Relaxed structures: Zn0.0625Cd0.9375Se/Zn0.125Mg0.875Se on InP(001)

Each layer is strained to the substrate's lattice, and an alloy is one quasirandom cell.

A superlattice of the two layers (Cd22Mg20Se48Zn6), relaxed in r2SCAN:
96
Lattice="8.3226 0 0 0 8.3226 0 0 0 36.8685" pbc="T T T"
Cd 4.174 4.142 0.721
Cd 4.168 0.02 0.765
Zn 8.297 0.025 0.777
Cd 8.305 4.15 0.754
Se 1.966 0.021 2.238
Se 6.341 0.007 2.27
Se 2.091 4.153 2.335
Se 6.227 4.16 2.366
Cd 2.065 2.057 3.93
Cd 6.253 2.055 3.942
Cd 2.064 6.274 3.902
Cd 6.253 6.272 3.934
Se 4.156 2.074 5.545
Se 4.15 6.251 5.533
Se 0.002 2.081 5.567
Se 0.007 6.244 5.554
Cd 0.002 4.166 7.178
Cd 4.159 4.166 7.174
Cd 0.002 8.32 7.174
Cd 4.16 8.32 7.17
Se 2.08 -0.001 8.788
Se 2.073 4.161 8.81
Se 6.25 4.161 8.807
Se 6.243 8.322 8.785
Cd 2.053 2.067 10.423
Cd 6.272 2.067 10.423
Cd 2.053 6.255 10.421
Cd 6.272 6.254 10.421
Se 4.162 2.091 11.999
Se 4.162 6.23 11.995
Se 0.003 1.972 12.097
Se 0.002 6.346 12.093
Cd 0.005 4.162 13.587
Cd 4.159 4.163 13.627
Zn 0.006 8.317 13.577
Cd 4.161 8.319 13.599
Se 1.965 8.311 15.076
Se 6.363 8.316 15.063
Se 2.066 4.171 15.229
Se 6.258 4.165 15.216
Cd 2.039 2.028 16.761
Cd 6.287 2.027 16.753
Cd 2.036 6.294 16.798
Cd 6.286 6.293 16.771
Se 4.166 2.06 18.325
Se 8.32 2.008 18.44
Se 4.175 6.258 18.361
Se 8.306 6.317 18.476
Mg 4.172 0.016 19.835
Mg 4.18 4.142 19.809
Zn 8.303 0.022 19.897
Mg 8.312 4.146 19.858
Se 2.035 -0.001 21.267
Se 6.285 0.051 21.328
Se 2.098 4.16 21.294
Se 6.234 4.095 21.355
Mg 2.078 2.075 22.767
Zn 6.262 2.065 22.78
Mg 2.074 6.245 22.77
Mg 6.255 6.237 22.782
Se 4.222 2.072 24.204
Se 8.276 2.079 24.221
Se 0.005 6.237 24.27
Se 4.161 6.242 24.254
Mg 4.176 0.006 25.731
Mg 8.312 0.006 25.738
Mg 4.176 4.148 25.736
Mg 8.312 4.149 25.743
Se 2.085 0.003 27.218
Se 2.079 4.155 27.234
Se 6.242 8.32 27.238
Se 6.248 4.161 27.254
Mg 2.076 2.069 28.731
Mg 6.247 2.07 28.736
Mg 2.074 6.251 28.739
Mg 6.246 6.25 28.744
Se 0 2.034 30.238
Se 4.161 2.096 30.21
Se 4.165 6.228 30.231
Se 8.315 6.295 30.261
Mg 4.166 0.014 31.684
Zn 8.305 0.02 31.674
Mg 4.173 4.149 31.74
Mg 8.314 4.151 31.699
Se 2.012 0.003 33.081
Se 6.303 0.053 33.131
Se 6.269 4.11 33.236
Se 2.059 4.166 33.187
Mg 2.033 2.049 34.616
Zn 6.286 2.045 34.608
Mg 2.032 6.281 34.622
Mg 6.288 6.276 34.631
Se 4.22 2.062 35.96
Se 4.158 6.259 36.02
Se 8.257 1.97 36.11
Se 8.321 6.368 36.175
